Relaxed structures: I4/mmm MoSi2(110) on F-43m ZnSe(110)

5 cells of MoSi2(110) on 4 of ZnSe(110), with [3-31] along [1-10]; the film is strained by +2.0% and +0.0% in the plane and −0.1% along its normal. The learned potential PET-MAD placed the film on the substrate, for up to three pairs of terminations. DFT then relaxed up to 6 Å on each side of the interface, with the rest of the substrate held and the rest of the film rigid, and the same atoms of each slab alone.

The strained slab of I4/mmm MoSi2(110) alone (30 Mo and 60 Si atoms), relaxed in r2SCAN+rVV10:
90
Lattice="-7.9828 0 0 -3.9914 -11.2894 0 0 0 25.6" pbc="T T F"
Si -7.883 -10.286 7.164
Mo -10.486 -10.249 7.247
Si -5.106 -10.212 7.164
Si -9.097 -7.954 7.164
Mo -6.495 -7.992 7.247
Si -3.892 -8.028 7.164
Si -7.883 -5.771 7.164
Si -5.106 -5.697 7.165
Mo -2.503 -5.734 7.247
Mo -6.495 -3.476 7.247
Si -3.892 -3.513 7.164
Si -9.097 -3.439 7.165
Si -7.883 -1.255 7.164
Si -5.106 -1.181 7.165
Mo -2.503 -1.218 7.247
Si -9.836 -9.137 9.394
Si -7.145 -9.104 9.394
Mo -4.499 -9.12 9.437
Mo -8.491 -6.863 9.437
Si -5.845 -6.879 9.394
Si -3.154 -6.846 9.394
Si -7.145 -4.588 9.394
Mo -4.499 -4.605 9.437
Si -1.853 -4.621 9.394
Si -5.845 -2.364 9.394
Mo -8.491 -2.347 9.437
Si -3.154 -2.33 9.394
Si -7.145 -0.072 9.394
Mo -4.499 -0.089 9.437
Si -1.853 -0.106 9.394
Si -7.832 -10.257 11.669
Mo -10.486 -10.249 11.672
Si -5.158 -10.241 11.668
Si -9.149 -7.983 11.668
Mo -6.495 -7.991 11.672
Si -3.84 -7.999 11.669
Si -7.832 -5.741 11.669
Si -5.158 -5.725 11.668
Mo -2.503 -5.733 11.672
Si -9.149 -3.467 11.668
Mo -6.495 -3.475 11.672
Si -3.84 -3.483 11.669
Si -7.832 -1.226 11.669
Si -5.158 -1.209 11.668
Mo -2.503 -1.218 11.672
Si -9.827 -9.135 13.918
Si -7.154 -9.101 13.92
Mo -4.5 -9.121 13.919
Mo -8.491 -6.863 13.919
Si -5.835 -6.877 13.918
Si -3.163 -6.844 13.92
Si -7.154 -4.586 13.92
Mo -4.5 -4.605 13.919
Si -1.844 -4.62 13.918
Si -5.835 -2.362 13.918
Mo -8.491 -2.347 13.919
Si -3.163 -2.328 13.92
Si -7.154 -0.07 13.92
Mo -4.5 -0.09 13.919
Si -1.844 -0.104 13.918
Mo -10.485 -10.25 16.137
Mo -6.493 -7.992 16.137
Mo -2.502 -5.734 16.137
Mo -6.493 -3.476 16.137
Mo -2.502 -1.218 16.137
Si -7.832 -10.259 16.176
Si -5.154 -10.237 16.178
Si -9.145 -7.979 16.178
Si -3.84 -8.001 16.176
Si -7.832 -5.743 16.176
Si -5.154 -5.721 16.178
Si -9.145 -3.463 16.178
Si -3.84 -3.485 16.176
Si -7.832 -1.227 16.176
Si -5.154 -1.205 16.178
Mo -4.492 -9.12 18.312
Mo -8.483 -6.862 18.312
Mo -4.492 -4.604 18.312
Mo -8.483 -2.346 18.312
Mo -4.492 -0.089 18.312
Si -9.836 -9.137 18.397
Si -7.133 -9.103 18.398
Si -5.844 -6.88 18.397
Si -3.142 -6.845 18.398
Si -7.133 -4.587 18.398
Si -1.853 -4.622 18.397
Si -5.844 -2.364 18.397
Si -3.142 -2.329 18.398
Si -7.133 -0.071 18.398
Si -1.853 -0.106 18.397
